Relaxed structures from a DFT study of a Si dangling bond (backed by two N and one O) near the interface of Si2N2O on Si(001)

They can include metastable forms and reference structures, such as a clean host or a free molecule. Learned potentials proposed many of the starting structures, and made any amorphous part.

A reaction's end (ClH8N50O25Si161, net moment 1 μB), relaxed in r2SCAN:
245
Lattice="11.5491 0 0 0 11.5491 0 -0.0578 0.2343 28.0609" pbc="T T T"
O 7.331 7.512 0.149
N 11.323 0.199 0.176
N 3.503 3.321 0.358
Si 9.498 3.892 0.737
Si 6.529 11.474 0.682
Si 1.379 0.32 0.898
Si 5.097 3.69 0.934
Si 5.855 7.639 0.895
Si 1.366 7.762 0.906
Si 9.697 0.08 0.994
Si 10.479 7.804 0.998
Si 2.079 4.01 1.144
Si 1.896 9.8 2.044
Si 5.812 1.803 2.114
Si 9.619 5.865 2.078
Si 5.942 9.649 2.12
Si 5.573 5.705 2.195
Si 9.525 2.047 2.261
Si 9.752 9.664 2.264
Si 1.668 2.076 2.414
Si 1.92 5.973 2.362
Si 7.64 5.813 3.444
Si 3.886 9.76 3.393
Si 3.803 1.913 3.489
Si 7.622 1.984 3.597
Si 11.47 5.775 3.596
Si 7.778 9.615 3.576
Si 0.09 9.745 3.621
Si 11.359 2.038 3.748
Si 3.817 5.927 3.698
Si 3.822 0.048 4.894
Si 3.827 3.879 4.871
Si 7.668 3.938 4.894
Si 7.678 7.7 4.915
Si 11.531 7.764 4.918
Si 3.861 7.896 4.92
Si 7.695 11.578 4.916
Si 11.51 0.074 5.017
Si 11.472 3.948 5.047
Si 5.74 3.941 6.246
Si 1.921 0.076 6.302
Si 5.754 0.063 6.259
Si 1.923 3.898 6.27
Si 9.538 3.94 6.335
Si 1.919 7.789 6.275
Si 5.765 7.804 6.301
Si 9.601 7.751 6.297
Si 9.575 11.597 6.337
Si 5.76 2.016 7.606
Si 1.936 5.831 7.611
Si 5.733 5.845 7.636
Si 1.917 2.004 7.652
Si 9.578 2.001 7.664
Si 9.585 5.844 7.689
Si 1.895 9.702 7.658
Si 5.76 9.727 7.665
Si 9.574 9.678 7.686
Si 3.846 2.035 8.987
Si 7.655 2.015 9.011
Si 11.526 2.01 8.994
Si 0.009 5.808 8.98
Si 3.82 5.826 9.01
Si 7.647 5.84 9.026
Si 3.827 9.722 9.019
Si 11.527 9.697 9.022
Si 7.656 9.727 9.054
Si 0.005 7.728 10.322
Si 3.824 7.762 10.329
Si -0.018 0.104 10.359
Si 3.836 0.141 10.356
Si 7.659 0.128 10.403
Si -0.006 3.908 10.396
Si 3.817 3.916 10.411
Si 7.66 3.91 10.41
Si 7.643 7.771 10.358
Si 9.614 7.738 11.634
Si 9.614 0.119 11.722
Si 1.916 0.182 11.713
Si 5.718 7.736 11.706
Si 1.918 7.768 11.693
Si 5.724 0.144 11.763
Si 1.896 3.912 11.809
Si 5.731 3.896 11.786
Si 9.612 3.905 11.758
Si 9.628 9.669 12.939
Si 1.912 9.76 12.939
Si 5.692 9.694 12.973
Si 5.746 5.827 13.114
Si 1.925 5.881 13.115
Si 9.575 5.869 13.056
Si 5.717 2.026 13.247
Si 9.656 1.996 13.172
Si 1.894 2.013 13.255
Si 7.664 9.57 14.187
Si 3.774 9.71 14.33
Si 0.009 9.849 14.262
Si 11.494 6.003 14.386
Si 7.729 1.967 14.515
Si 3.853 5.806 14.513
Si 7.676 5.796 14.466
Si 3.791 1.996 14.706
Si -0.029 2.061 14.679
Si -0.009 8.021 15.644
Si 7.658 11.399 15.574
Si 3.777 7.815 15.711
Si 7.594 7.78 15.711
Si 0 4.202 15.85
Si 7.816 3.91 15.902
Si 3.801 11.449 15.905
Si 11.449 11.52 15.923
Si 3.816 4.005 16.093
Si 9.558 8.293 16.851
Si 5.855 10.707 16.886
Si 1.854 7.867 17.072
Si 5.651 8.183 17.052
Si 9.376 11.184 17.135
Si 5.907 3.673 17.244
Si 1.828 11.106 17.248
Si 9.728 4.461 17.31
Si 1.803 4.637 17.325
O 9.283 1.059 17.99
N 1.694 6.3 18.014
N 1.902 9.446 17.974
N 9.118 9.658 18.009
N 6.103 2.206 18.283
H 10.047 3.433 18.323
Si 9.757 6.652 18.39
O 5.293 7.257 18.407
O 1.489 3.5 18.491
N 1.931 0.652 18.598
N 6.314 4.701 18.639
Si 6.169 0.504 18.721
N 8.227 7.256 18.96
Si 1.726 2.194 19.413
Si 5.459 5.97 19.406
Si 8.299 8.92 19.423
Si 8.857 1.453 19.497
Si 6.658 3.277 19.536
N 11.032 7.123 19.554
N 4.866 11.219 19.587
Si 3.325 0.344 19.695
Si 1.098 6.563 19.656
H 7.819 6.747 19.736
Si 1.671 9.456 19.68
N 7.509 0.462 19.872
N 3.376 2.047 19.949
O 6.803 9.392 19.918
N 8.252 3.003 20.006
N 4.064 5.124 19.969
O 0.11 9.692 20.069
N 2.108 7.902 20.328
O 10.13 1.084 20.434
N 2.551 10.622 20.598
Si 4.1 3.412 20.653
Si 10.842 8.427 20.692
Si 5.502 10.017 20.733
N 1.286 5.317 20.774
O 6.21 6.476 20.809
N 0.807 2.445 20.931
O 5.696 3.145 20.857
N 9.233 8.862 20.88
Si 2.956 5.461 21.222
Cl 9.105 5.832 21.423
N 4.722 8.598 21.432
Si 7.491 0.322 21.591
Si 10.866 1.948 21.595
Si 8.45 3.265 21.742
O 10.086 3.357 21.821
Si 1.293 3.888 21.769
Si 3.074 8.116 21.794
N 3.014 3.869 21.853
N 6.022 11.122 21.981
Si 5.888 7.448 22.091
O 11.473 8.123 22.17
Si 2.434 10.763 22.27
N 8.696 10.957 22.349
Si 8.688 9.282 22.448
N 8.034 1.732 22.509
H 8.42 6.047 22.537
N 3.061 6.565 22.5
N 7.2 8.408 22.727
O 3.616 11.704 22.749
O 1.086 11.405 22.83
N 2.576 9.237 22.97
Si 5.142 0.308 23.222
N 10.754 1.334 23.236
Si 9.123 0.68 23.428
N 5.165 2.02 23.381
H 6.035 2.536 23.379
N 0.788 4.257 23.44
N 5.386 6.382 23.478
Si 11.089 8.058 23.747
H 6.891 8.652 23.669
Si 0.815 1.041 23.907
N 9.728 9.114 23.897
N 2.19 2.103 23.96
Si 3.765 5.956 23.981
O 7.952 6.069 23.986
N 10.514 6.503 24.051
Si 3.869 2.585 24.297
N 3.488 4.295 24.426
Si 11.311 5.085 24.452
Si 2.2 9.342 24.628
Si 1.882 3.656 24.659
Si 6.486 5.953 24.664
N 0.883 8.203 24.833
N 5.416 11.34 24.819
H 1.795 10.679 24.938
N 8.504 11.532 24.923
Si 9.225 5.921 24.959
N 9.873 4.327 25.06
H 5.242 10.39 25.116
O 6.535 4.447 25.25
Si 9.201 10.006 25.276
N 3.205 6.766 25.408
O 0.582 0.682 25.476
O 3.466 9.279 25.717
O 6.409 7.091 25.829
N 0.665 5.523 25.899
Si 1.506 6.973 25.877
N 4.123 2.058 25.969
Si 5.412 0.954 26.074
O 8.08 9.144 26.099
N 6.859 1.931 26.155
N 9.792 1.697 26.329
N 1.629 3.228 26.333
O 10.414 10.453 26.277
Si 8.249 0.948 26.379
O 8.879 6.633 26.366
Si 9.767 3.384 26.476
Si 10.978 0.437 26.551
Si 6.875 3.593 26.619
Si 3.548 7.936 26.645
Si 7.674 7.693 26.659
Si 2.938 2.42 27.144
Si 0.797 4.401 27.268
N 8.372 3.842 27.385
N 1.985 7.675 27.386
O 5.438 11.639 27.466
O 5.792 4.225 27.599
H 10.017 8.204 27.65
N 10.794 3.944 27.719
O 4.697 8.029 27.744
O 2.403 1.003 27.794
N 8.133 0.262 28.017

A reaction's end (ClH8N50O25Si161, net moment 1 μB), relaxed in r2SCAN:
245
Lattice="11.5491 0 0 0 11.5491 0 -0.0578 0.2343 28.0609" pbc="T T T"
O 7.337 7.467 0.13
N 11.317 0.208 0.177
N 3.496 3.319 0.358
Si 9.488 3.89 0.722
Si 6.527 11.467 0.68
Si 1.374 0.319 0.898
Si 5.092 3.682 0.933
Si 5.87 7.618 0.886
Si 1.363 7.757 0.907
Si 9.691 0.08 0.993
Si 10.475 7.796 0.993
Si 2.07 4.007 1.143
Si 1.893 9.797 2.042
Si 5.807 1.795 2.114
Si 9.617 5.858 2.075
Si 5.95 9.634 2.11
Si 5.573 5.694 2.197
Si 9.518 2.048 2.255
Si 9.75 9.659 2.258
Si 1.665 2.074 2.416
Si 1.917 5.969 2.363
Si 7.639 5.806 3.445
Si 3.889 9.752 3.386
Si 3.8 1.908 3.49
Si 7.618 1.98 3.596
Si 11.467 5.769 3.596
Si 7.779 9.609 3.575
Si 0.087 9.74 3.619
Si 11.353 2.035 3.745
Si 3.815 5.921 3.697
Si 3.822 0.04 4.891
Si 3.826 3.874 4.872
Si 7.667 3.932 4.896
Si 7.677 7.695 4.915
Si 11.529 7.758 4.918
Si 3.86 7.891 4.919
Si 7.694 11.574 4.914
Si 11.507 0.069 5.014
Si 11.47 3.943 5.048
Si 5.739 3.937 6.248
Si 1.92 0.07 6.299
Si 5.753 0.059 6.259
Si 1.921 3.893 6.271
Si 9.537 3.935 6.337
Si 9.6 7.746 6.298
Si 1.918 7.784 6.274
Si 5.764 7.8 6.301
Si 9.574 11.593 6.337
Si 5.759 2.011 7.607
Si 1.935 5.826 7.612
Si 5.732 5.841 7.637
Si 1.917 1.998 7.651
Si 9.578 1.996 7.665
Si 9.583 5.839 7.691
Si 1.894 9.698 7.658
Si 5.759 9.722 7.665
Si 9.573 9.674 7.686
Si 3.845 2.031 8.988
Si 7.654 2.011 9.013
Si 11.526 2.005 8.995
Si 0.008 5.804 8.982
Si 3.82 5.822 9.013
Si 7.647 5.837 9.028
Si 3.826 9.718 9.02
Si 11.527 9.693 9.023
Si 7.655 9.723 9.056
Si 0.004 7.725 10.324
Si 3.823 7.759 10.332
Si -0.018 0.1 10.361
Si 3.837 0.137 10.358
Si 7.659 0.124 10.405
Si -0.006 3.904 10.398
Si 3.817 3.912 10.414
Si 7.66 3.907 10.413
Si 7.643 7.767 10.361
Si 9.613 7.734 11.638
Si 9.614 0.117 11.724
Si 1.916 0.178 11.714
Si 5.718 7.733 11.709
Si 1.917 7.765 11.696
Si 5.725 0.142 11.766
Si 1.895 3.908 11.813
Si 5.732 3.893 11.792
Si 9.611 3.902 11.761
Si 9.628 9.667 12.942
Si 1.912 9.758 12.942
Si 5.692 9.692 12.976
Si 5.746 5.825 13.119
Si 1.923 5.878 13.119
Si 9.575 5.866 13.061
Si 9.657 1.993 13.176
Si 1.894 2.009 13.257
Si 5.721 2.023 13.253
Si 7.665 9.567 14.19
Si 3.774 9.709 14.333
Si 0.009 9.849 14.265
Si 11.493 6.001 14.392
Si 7.733 1.961 14.525
Si 3.852 5.806 14.517
Si 7.678 5.793 14.473
Si 3.792 1.994 14.708
Si -0.028 2.058 14.684
Si -0.007 8.022 15.648
Si 7.659 11.39 15.583
Si 3.776 7.817 15.715
Si 7.597 7.78 15.716
Si 7.821 3.907 15.912
Si 0.006 4.199 15.856
Si 3.798 11.449 15.909
Si 11.446 11.518 15.929
Si 3.818 4.003 16.094
Si 9.563 8.284 16.86
Si 5.851 10.702 16.889
Si 1.854 7.875 17.077
Si 5.651 8.18 17.054
Si 9.375 11.174 17.15
Si 5.906 3.668 17.246
Si 9.738 4.453 17.323
Si 1.81 4.641 17.329
Si 1.824 11.112 17.254
O 9.28 1.053 17.998
N 1.708 6.304 18.016
N 1.891 9.454 17.983
N 9.124 9.647 18.036
N 6.093 2.199 18.287
H 10.044 3.425 18.34
Si 9.779 6.643 18.399
O 5.303 7.257 18.415
O 1.493 3.507 18.497
N 1.926 0.656 18.607
N 6.307 4.695 18.643
Si 6.163 0.496 18.725
N 8.236 7.239 18.95
Si 1.717 2.2 19.422
Si 5.462 5.969 19.416
Si 8.29 8.896 19.424
Si 8.846 1.448 19.503
Si 6.643 3.271 19.54
N 11.069 7.189 19.52
N 4.862 11.214 19.597
Si 3.322 0.348 19.705
Si 1.111 6.584 19.654
H 7.779 6.694 19.669
Si 1.662 9.477 19.689
N 7.505 0.444 19.873
O 6.809 9.381 19.932
N 3.365 2.05 19.964
N 8.228 2.986 20.023
N 4.066 5.135 19.987
O 0.1 9.745 20.092
N 2.1 7.925 20.339
O 10.119 1.094 20.445
N 2.55 10.631 20.608
Si 4.09 3.417 20.665
Si 10.875 8.453 20.697
Si 5.496 10.002 20.74
N 1.281 5.334 20.771
O 6.248 6.47 20.806
N 0.779 2.471 20.93
O 5.683 3.142 20.863
N 9.216 8.747 20.922
Si 2.95 5.47 21.232
Cl 9.282 5.74 21.333
H 8.973 7.029 21.267
N 4.728 8.574 21.426
Si 7.488 0.292 21.59
Si 10.845 1.968 21.605
Si 8.391 3.221 21.768
Si 1.281 3.905 21.77
Si 3.077 8.12 21.804
O 10.025 3.355 21.855
N 3 3.877 21.856
N 6.02 11.103 21.991
Si 5.899 7.425 22.1
O 11.489 8.159 22.18
Si 2.437 10.77 22.28
N 8.719 10.935 22.324
N 8.009 1.693 22.526
N 3.042 6.571 22.511
Si 8.681 9.268 22.487
N 7.187 8.415 22.744
O 3.616 11.724 22.737
O 1.084 11.399 22.84
N 2.599 9.247 22.983
Si 5.141 0.312 23.223
N 10.746 1.331 23.235
Si 9.124 0.656 23.428
N 5.16 2.025 23.383
H 6.031 2.538 23.423
N 0.779 4.257 23.437
N 5.374 6.369 23.468
H 6.871 8.644 23.687
Si 11.098 8.063 23.758
Si 0.809 1.04 23.909
O 7.935 6.034 23.925
N 9.727 9.109 23.919
N 2.182 2.102 23.961
Si 3.762 5.955 23.985
N 10.526 6.508 24.029
Si 3.86 2.584 24.301
N 3.478 4.294 24.426
Si 11.306 5.092 24.451
Si 6.501 5.933 24.633
Si 2.213 9.348 24.641
Si 1.872 3.657 24.658
N 0.89 8.214 24.841
N 5.409 11.339 24.817
Si 9.198 5.92 24.88
H 1.819 10.691 24.948
N 8.499 11.519 24.919
N 9.869 4.329 25.036
H 5.248 10.385 25.112
O 6.508 4.43 25.238
Si 9.193 9.997 25.297
N 3.204 6.765 25.41
O 0.572 0.675 25.475
O 3.475 9.276 25.732
O 6.406 7.077 25.802
N 0.667 5.523 25.895
Si 1.508 6.974 25.879
N 4.116 2.055 25.97
Si 5.404 0.95 26.076
O 8.065 9.142 26.112
N 6.851 1.926 26.151
N 9.783 1.701 26.319
N 1.621 3.224 26.332
O 8.887 6.636 26.306
O 10.403 10.455 26.295
Si 8.243 0.948 26.374
Si 9.756 3.396 26.455
Si 10.969 0.444 26.553
Si 6.863 3.592 26.608
Si 7.674 7.668 26.634
Si 3.552 7.927 26.651
Si 2.93 2.419 27.144
Si 0.789 4.4 27.264
N 8.362 3.847 27.369
N 1.988 7.669 27.391
O 5.431 11.634 27.466
O 5.786 4.217 27.599
H 10.013 8.181 27.643
N 10.783 3.947 27.705
O 4.704 8.011 27.746
O 2.397 1.001 27.794
N 8.129 0.262 28.013

A reaction's end (ClH8N50O25Si161, net moment 1 μB), relaxed in r2SCAN:
245
Lattice="11.5491 0 0 0 11.5491 0 -0.0578 0.2343 28.0609" pbc="T T T"
N 11.323 0.238 0.166
O 7.358 7.62 0.22
N 3.502 3.335 0.359
Si 9.499 3.915 0.738
Si 6.535 11.508 0.667
Si 1.38 0.339 0.892
Si 5.1 3.714 0.915
Si 5.856 7.691 0.925
Si 1.365 7.775 0.924
Si 9.697 0.109 0.981
Si 10.485 7.833 1.02
Si 2.077 4.025 1.142
Si 1.893 9.819 2.047
Si 5.816 1.829 2.103
Si 9.623 5.883 2.081
Si 5.938 9.697 2.133
Si 5.583 5.726 2.185
Si 9.528 2.066 2.259
Si 9.751 9.696 2.268
Si 1.671 2.09 2.412
Si 1.923 5.982 2.369
Si 7.642 5.821 3.444
Si 3.881 9.782 3.399
Si 3.807 1.924 3.482
Si 7.624 1.995 3.593
Si 11.472 5.782 3.599
Si 7.778 9.635 3.58
Si 0.089 9.761 3.625
Si 11.362 2.044 3.746
Si 3.827 5.932 3.693
Si 7.695 0.043 4.919
Si 3.82 0.063 4.898
Si 3.831 3.884 4.868
Si 7.669 3.944 4.894
Si 7.677 7.71 4.911
Si 11.531 7.772 4.917
Si 3.863 7.902 4.915
Si 11.512 0.083 5.022
Si 11.473 3.952 5.047
Si 5.742 3.937 6.246
Si 1.922 0.08 6.306
Si 5.753 0.065 6.26
Si 1.926 3.895 6.268
Si 9.539 3.937 6.333
Si 1.922 7.787 6.271
Si 5.765 7.803 6.298
Si 9.6 7.751 6.294
Si 9.576 11.6 6.339
Si 5.759 2.012 7.61
Si 1.937 5.826 7.607
Si 5.733 5.84 7.632
Si 1.918 2.003 7.655
Si 9.578 1.998 7.666
Si 9.584 5.84 7.685
Si 1.898 9.699 7.654
Si 5.76 9.724 7.662
Si 9.574 9.675 7.682
Si 3.845 2.02 8.992
Si 7.654 2.003 9.012
Si 11.525 1.999 8.994
Si 0.009 5.795 8.975
Si 3.821 5.81 9.007
Si 7.647 5.828 9.021
Si 3.828 9.71 9.017
Si 11.528 9.687 9.016
Si 7.655 9.716 9.051
Si 0.004 7.715 10.312
Si 3.825 7.745 10.323
Si -0.02 0.09 10.357
Si 3.835 0.121 10.361
Si 7.659 0.113 10.403
Si -0.007 3.894 10.393
Si 3.816 3.899 10.413
Si 7.66 3.897 10.409
Si 7.642 7.756 10.351
Si 9.613 7.716 11.623
Si 1.91 0.155 11.715
Si 1.917 7.744 11.682
Si 5.718 7.711 11.699
Si 9.613 11.645 11.721
Si 5.726 0.119 11.767
Si 1.892 3.887 11.808
Si 5.733 3.87 11.787
Si 9.611 3.882 11.757
Si 9.624 9.64 12.933
Si 1.903 9.728 12.936
Si 9.576 5.848 13.047
Si 5.692 9.663 12.972
Si 5.746 5.802 13.108
Si 1.922 5.858 13.105
Si 9.656 1.97 13.172
Si 1.89 1.985 13.256
Si 5.721 1.998 13.251
Si 7.665 9.523 14.186
Si 3.768 9.686 14.319
Si 0.001 9.796 14.262
Si 11.493 5.974 14.377
Si 7.735 1.923 14.523
Si 3.849 5.784 14.5
Si 7.68 5.758 14.455
Si 3.79 1.973 14.704
Si 11.517 2.021 14.683
Si 7.656 11.344 15.575
Si 7.595 7.729 15.712
Si 3.765 7.792 15.695
Si -0.024 7.973 15.661
Si 0.007 4.173 15.836
Si 7.829 3.877 15.896
Si 3.794 11.423 15.895
Si 11.441 11.461 15.916
Si 3.815 3.989 16.084
Si 9.549 8.185 16.897
Si 5.842 10.663 16.873
Si 5.641 8.152 17.028
Si 1.853 7.847 17.074
Si 9.371 11.068 17.131
Si 5.91 3.66 17.221
Si 1.823 11.078 17.239
Si 9.747 4.396 17.313
Si 1.804 4.627 17.315
O 9.32 0.965 17.955
N 1.702 6.284 18.022
N 1.901 9.424 17.975
N 9.097 9.555 18.04
N 6.112 2.165 18.224
H 10.091 3.319 18.265
O 5.296 7.221 18.376
O 1.48 3.49 18.476
Si 9.766 6.553 18.459
N 1.923 0.635 18.579
N 6.319 4.669 18.64
Si 6.163 0.469 18.694
N 8.256 7.121 19.098
Si 8.879 1.382 19.439
Si 1.73 2.182 19.388
Si 5.483 5.965 19.408
Si 6.653 3.218 19.488
Si 8.29 8.822 19.472
N 11.038 7.041 19.613
N 4.861 11.204 19.583
Si 3.315 0.326 19.684
Si 1.129 6.536 19.675
Si 1.655 9.44 19.68
N 7.522 0.417 19.835
N 3.37 2.032 19.921
N 8.267 2.939 19.913
H 7.932 6.642 19.934
O 6.804 9.361 19.922
N 4.108 5.096 19.99
O 0.081 9.638 20.043
N 2.111 7.895 20.336
O 10.155 1.093 20.406
Si 4.113 3.376 20.64
N 2.519 10.622 20.594
Si 10.848 8.375 20.719
Si 5.509 10.018 20.738
O 5.691 3.013 20.793
N 1.344 5.296 20.786
O 6.159 6.577 20.8
N 0.842 2.443 20.921
N 9.23 8.77 20.93
Si 3.009 5.443 21.247
H 9.821 6.026 21.512
N 4.7 8.643 21.456
Si 7.514 0.299 21.558
Si 10.898 1.97 21.557
Si 8.524 3.138 21.601
O 10.108 3.408 21.72
Si 1.336 3.873 21.78
Si 3.068 8.125 21.806
N 3.058 3.844 21.868
N 6.034 11.15 21.966
Si 5.874 7.507 22.124
Cl 7.565 4.741 22.212
O -0.032 8.15 22.19
Si 2.432 10.77 22.27
N 8.732 10.954 22.317
N 8.061 1.728 22.453
N 3.097 6.567 22.508
Si 8.695 9.277 22.472
N 7.156 8.518 22.719
O 3.624 11.719 22.712
O 1.091 11.425 22.836
N 2.569 9.248 22.986
Si 5.145 0.337 23.203
N 10.763 1.383 23.201
Si 9.148 0.683 23.395
N 5.167 2.048 23.378
H 6.026 2.58 23.354
N 0.777 4.255 23.432
N 5.399 6.488 23.555
H 6.816 8.825 23.632
Si 11.106 8.086 23.761
Si 0.824 1.076 23.895
N 9.744 9.139 23.911
N 2.193 2.135 23.958
Si 3.788 5.994 24.014
N 10.525 6.532 24.033
O 7.959 6.433 24.157
Si 3.868 2.619 24.292
N 3.489 4.329 24.435
Si 11.287 5.098 24.429
Si 2.203 9.366 24.648
Si 1.877 3.693 24.673
Si 6.514 6.089 24.753
N 5.414 11.368 24.801
N 0.887 8.228 24.859
H 1.806 10.71 24.944
N 8.514 11.562 24.895
Si 9.234 6.033 25.006
N 9.832 4.397 25.062
H 5.226 10.422 25.108
O 6.604 4.541 25.244
Si 9.202 10.032 25.281
N 3.209 6.791 25.436
O 0.57 0.711 25.456
O 3.463 9.303 25.743
N 0.681 5.52 25.87
Si 1.509 6.985 25.887
N 4.123 2.083 25.96
O 6.374 7.113 26.013
Si 5.42 0.99 26.054
N 6.865 1.976 26.119
O 8.082 9.171 26.103
N 9.792 1.744 26.305
N 1.629 3.234 26.338
O 10.406 10.496 26.282
Si 8.252 0.99 26.353
Si 10.974 0.482 26.542
Si 9.751 3.434 26.467
O 8.941 6.689 26.473
Si 6.882 3.642 26.596
Si 7.703 7.733 26.73
Si 3.543 7.963 26.678
Si 2.942 2.433 27.143
Si 0.796 4.415 27.262
N 8.363 3.867 27.399
N 1.974 7.682 27.403
O 5.452 11.675 27.446
O 5.767 4.235 27.563
N 10.788 3.979 27.709
H 10.045 8.276 27.674
O 2.41 1.013 27.79
O 4.666 8.085 27.804
N 8.138 0.301 27.995

A reaction's end (ClH8N50O25Si161, net moment 1 μB), relaxed in r2SCAN:
245
Lattice="11.5491 0 0 0 11.5491 0 -0.0578 0.2343 28.0609" pbc="T T T"
O 7.357 7.444 0.117
N 11.325 0.208 0.178
N 3.506 3.32 0.358
Si 9.5 3.888 0.726
Si 6.54 11.466 0.688
Si 1.382 0.319 0.904
Si 5.105 3.682 0.93
Si 5.893 7.611 0.883
Si 1.366 7.754 0.91
Si 9.7 0.079 0.998
Si 10.478 7.792 0.999
Si 2.081 4.006 1.148
Si 1.894 9.795 2.046
Si 5.81 1.795 2.117
Si 9.617 5.853 2.081
Si 5.957 9.63 2.109
Si 5.579 5.692 2.197
Si 9.52 2.047 2.26
Si 9.749 9.657 2.262
Si 1.667 2.074 2.42
Si 1.916 5.967 2.369
Si 3.891 9.75 3.386
Si 3.8 1.911 3.496
Si 7.636 5.803 3.453
Si 7.616 1.981 3.602
Si 11.464 5.77 3.601
Si 7.778 9.611 3.581
Si 0.085 9.741 3.623
Si 11.352 2.036 3.749
Si 3.817 5.921 3.699
Si 3.816 3.876 4.883
Si 7.651 3.93 4.912
Si 7.666 7.696 4.922
Si 11.518 7.761 4.924
Si 3.852 7.891 4.923
Si 3.813 11.588 4.896
Si 7.681 11.575 4.925
Si 11.496 0.07 5.02
Si 11.458 3.944 5.054
Si 1.906 0.073 6.306
Si 5.737 0.059 6.272
Si 1.907 3.9 6.28
Si 5.72 3.932 6.27
Si 9.524 3.937 6.346
Si 1.905 7.788 6.278
Si 5.75 7.802 6.31
Si 9.587 7.751 6.304
Si 9.561 11.596 6.345
Si 5.725 2.002 7.634
Si 1.912 5.836 7.618
Si 5.708 5.846 7.647
Si 1.891 2.003 7.658
Si 9.556 1.998 7.676
Si 9.564 5.846 7.695
Si 1.873 9.701 7.663
Si 5.734 9.723 7.678
Si 9.553 9.677 7.692
Si 3.799 2.023 9.019
Si 7.631 2.014 9.027
Si 11.503 2.013 9.009
Si -0.016 5.816 8.991
Si 3.79 5.832 9.024
Si 7.625 5.844 9.033
Si 3.797 9.72 9.035
Si 11.504 9.699 9.032
Si 7.635 9.728 9.064
Si 11.524 7.734 10.34
Si 3.768 0.121 10.396
Si 7.63 0.125 10.42
Si 11.499 0.106 10.375
Si 3.774 3.922 10.424
Si 7.633 3.917 10.421
Si 11.514 3.918 10.407
Si 3.786 7.764 10.354
Si 7.618 7.773 10.37
Si 9.588 0.128 11.739
Si 5.69 7.744 11.716
Si 9.584 7.741 11.654
Si 1.878 7.766 11.725
Si 1.844 0.146 11.777
Si 5.681 0.165 11.758
Si 1.858 3.921 11.827
Si 5.694 3.911 11.782
Si 9.583 3.918 11.768
Si 1.793 9.715 13.036
Si 5.623 9.719 12.961
Si 9.589 9.675 12.958
Si 5.712 5.835 13.122
Si 9.548 5.877 13.082
Si 9.636 2.013 13.182
Si 5.683 2.051 13.24
Si 1.877 5.885 13.15
Si 1.864 2.022 13.266
Si 7.605 9.656 14.157
Si 3.718 9.732 14.341
Si 11.446 6.001 14.445
Si 11.423 9.747 14.423
Si 7.698 2.024 14.509
Si 3.823 5.816 14.528
Si 7.645 5.815 14.484
Si 3.769 2.023 14.712
Si 11.501 2.072 14.697
Si 7.425 7.85 15.628
Si 7.62 11.47 15.566
Si 3.669 7.834 15.703
Si 7.838 3.941 15.933
Si 0.03 4.194 15.885
Si 11.31 7.902 15.883
Si 3.768 11.484 15.906
Si 11.438 11.547 15.944
Si 3.83 4.018 16.109
Si 5.821 10.755 16.878
Si 5.533 8.25 17.025
Si 9.211 8.352 17.003
Si 1.779 7.879 17.098
Si 9.368 11.327 17.098
Si 5.929 3.681 17.25
Si 1.843 4.651 17.346
Si 1.817 11.129 17.267
Si 9.78 4.456 17.366
O 9.262 1.166 17.992
N 1.756 6.311 18.046
N 1.9 9.465 17.988
N 9.084 9.828 18.02
N 6.115 2.22 18.31
H 10.064 3.37 18.326
H 7.733 6.966 18.324
O 5.422 7.268 18.393
O 1.516 3.523 18.52
N 8.597 7.469 18.533
N 1.941 0.665 18.627
N 6.364 4.726 18.648
Si 6.185 0.513 18.733
Si 9.808 6.252 19.071
Si 1.735 2.211 19.436
Si 5.497 5.985 19.425
Si 8.365 9.076 19.436
Si 8.861 1.47 19.52
N 11.148 7.235 19.531
Si 6.666 3.293 19.553
N 4.893 11.228 19.61
Si 3.35 0.361 19.714
Si 1.193 6.607 19.675
Si 1.706 9.498 19.695
N 7.547 0.422 19.873
O 6.83 9.351 19.901
N 3.386 2.061 19.972
N 4.094 5.153 19.985
N 8.232 2.982 20.064
O 0.145 9.773 20.088
N 2.15 7.95 20.35
O 10.146 1.13 20.448
N 2.591 10.641 20.619
Si 4.113 3.428 20.665
Si 10.913 8.501 20.709
Si 5.526 10.006 20.743
N 1.313 5.355 20.791
O 6.281 6.508 20.782
N 0.798 2.496 20.943
O 5.703 3.167 20.869
Cl 9.078 5.777 20.911
N 9.262 8.822 20.863
Si 2.989 5.483 21.245
N 4.76 8.586 21.432
Si 7.533 0.279 21.6
Si 10.864 1.999 21.625
Si 8.421 3.189 21.79
Si 1.317 3.918 21.784
Si 3.116 8.136 21.822
O 10.036 3.383 21.9
N 3.035 3.889 21.861
N 6.06 11.098 21.993
Si 5.938 7.43 22.09
O -0.032 8.193 22.181
Si 2.473 10.78 22.292
N 8.759 10.919 22.333
H 7.603 4.237 22.37
N 8.044 1.675 22.534
N 3.073 6.584 22.52
Si 8.719 9.246 22.467
N 7.22 8.42 22.722
O 3.657 11.734 22.734
O 1.119 11.41 22.844
N 2.629 9.259 22.997
Si 5.179 0.313 23.228
N 10.775 1.334 23.24
Si 9.159 0.642 23.435
N 5.197 2.027 23.389
N 0.815 4.253 23.443
H 6.07 2.531 23.466
N 5.405 6.367 23.453
H 6.899 8.684 23.654
Si 11.117 8.047 23.755
Si 0.84 1.048 23.917
O 7.963 6.038 23.881
N 9.746 9.086 23.917
N 2.216 2.105 23.961
Si 3.794 5.959 23.993
N 10.546 6.477 23.955
Si 3.892 2.583 24.308
N 3.512 4.295 24.428
Si 11.329 5.081 24.445
Si 6.538 5.937 24.615
Si 1.906 3.658 24.665
Si 2.217 9.345 24.651
Si 9.223 5.915 24.842
N 0.905 8.194 24.836
N 5.435 11.336 24.821
N 8.522 11.511 24.919
N 9.887 4.325 25.026
H 1.794 10.676 24.963
H 5.269 10.383 25.115
O 6.551 4.437 25.228
Si 9.219 9.989 25.294
N 3.228 6.766 25.414
O 0.596 0.691 25.482
O 3.478 9.28 25.74
O 6.443 7.082 25.779
N 0.674 5.523 25.891
Si 1.529 6.965 25.883
N 4.134 2.052 25.975
Si 5.424 0.948 26.083
N 6.87 1.926 26.144
O 8.093 9.145 26.118
N 9.798 1.702 26.311
N 1.643 3.231 26.331
O 8.922 6.643 26.264
O 10.439 10.454 26.277
Si 8.26 0.945 26.375
Si 9.77 3.398 26.452
Si 10.987 0.447 26.554
Si 6.882 3.593 26.605
Si 7.705 7.664 26.624
Si 3.566 7.929 26.658
Si 2.946 2.418 27.151
Si 0.802 4.4 27.268
N 8.377 3.851 27.365
N 2.002 7.662 27.394
O 5.448 11.633 27.469
O 5.79 4.208 27.585
H 10.012 8.177 27.65
N 10.795 3.945 27.702
O 4.731 8.011 27.735
O 2.404 1.002 27.795
N 8.143 0.263 28.01
